Relaxed structures: Pnma Ni2Si(001) on R-3m MgB9N(10-11)

4 cells of Ni2Si(001) on 2 of MgB9N(10-11), with [010] along [1-10-1]; the film is strained by +4.3% and −1.2% in the plane and −0.9% along its normal. The learned potential PET-MAD placed the film on the substrate, for up to three pairs of terminations. DFT then relaxed up to 6 Å on each side of the interface, with the rest of the substrate held and the rest of the film rigid, and the same atoms of each slab alone.

The strained slab of Pnma Ni2Si(001) alone (64 Ni and 32 Si atoms), relaxed in r2SCAN+rVV10:
96
Lattice="2.7379 6.8397 0 -8.2138 6.8397 0 0 0 25.92" pbc="T T F"
Ni 0.621 3.032 6.608
Ni -4.171 4.743 6.608
Ni 1.99 6.453 6.608
Ni -2.804 8.163 6.608
Si -1.587 3.784 6.844
Si -6.378 5.493 6.846
Si -0.217 7.204 6.844
Si -5.01 8.914 6.845
Ni -2.098 5.94 7.493
Ni -6.89 7.649 7.494
Ni -0.729 9.359 7.493
Ni -5.521 11.07 7.494
Ni -1.124 1.694 7.954
Ni 0.245 5.113 7.953
Ni -4.546 6.823 7.958
Ni -3.177 10.243 7.958
Si 0.812 2.928 8.752
Si -3.976 4.637 8.752
Si 2.18 6.348 8.752
Si -2.608 8.057 8.752
Ni -1.769 3.868 9.11
Ni -6.565 5.579 9.111
Ni -0.401 7.288 9.11
Ni -5.195 8.998 9.111
Ni -2.693 6.112 9.924
Ni -7.489 7.823 9.923
Ni -1.325 9.532 9.924
Ni -6.119 11.242 9.924
Si -1.883 1.937 10.272
Si -0.513 5.357 10.271
Si -5.308 7.067 10.272
Si -3.938 10.487 10.272
Ni -0.007 3.191 10.918
Ni -4.799 4.901 10.917
Ni 1.362 6.611 10.918
Ni -3.43 8.32 10.917
Ni -2.405 4.047 11.566
Ni -1.036 7.467 11.566
Ni -5.828 9.177 11.566
Ni -4.459 12.597 11.566
Si -2.919 6.205 12.179
Si -7.71 7.915 12.179
Si -1.55 9.625 12.179
Si -6.342 11.335 12.179
Ni -1.664 1.839 12.535
Ni -0.295 5.259 12.535
Ni -5.087 6.969 12.535
Ni -3.718 10.389 12.535
Ni 0.613 3.02 13.39
Ni -4.178 4.73 13.39
Ni 1.982 6.44 13.39
Ni -2.809 8.15 13.39
Si -1.555 3.785 13.743
Si -6.346 5.495 13.743
Si -0.186 7.205 13.743
Si -4.977 8.915 13.743
Ni -2.081 5.947 14.374
Ni -6.872 7.657 14.374
Ni -0.712 9.367 14.374
Ni -5.503 11.076 14.374
Ni -1.054 1.669 14.982
Ni 0.315 5.089 14.982
Ni -4.477 6.798 14.982
Ni -3.108 10.218 14.982
Si 0.815 2.931 15.666
Si -3.976 4.641 15.666
Si 2.184 6.351 15.666
Si -2.607 8.061 15.666
Ni -1.775 3.881 15.98
Ni -6.566 5.59 15.98
Ni -0.406 7.301 15.98
Ni -5.197 9.01 15.98
Ni -2.706 6.123 16.819
Ni -7.498 7.833 16.819
Ni -1.338 9.543 16.819
Ni -6.129 11.253 16.819
Si -1.861 1.935 17.157
Si -0.492 5.354 17.157
Si -5.283 7.064 17.157
Si -3.914 10.484 17.157
Ni 0.035 3.181 17.966
Ni -4.757 4.891 17.966
Ni 1.404 6.6 17.966
Ni -3.388 8.31 17.966
Ni -2.414 4.059 18.39
Ni -1.045 7.479 18.39
Ni -5.836 9.189 18.39
Ni -4.467 12.609 18.39
Si -2.92 6.211 19.093
Si -7.712 7.92 19.093
Si -1.551 9.63 19.093
Si -6.343 11.34 19.093
Ni -1.728 1.848 19.303
Ni -0.359 5.268 19.303
Ni -5.15 6.977 19.303
Ni -3.781 10.397 19.303
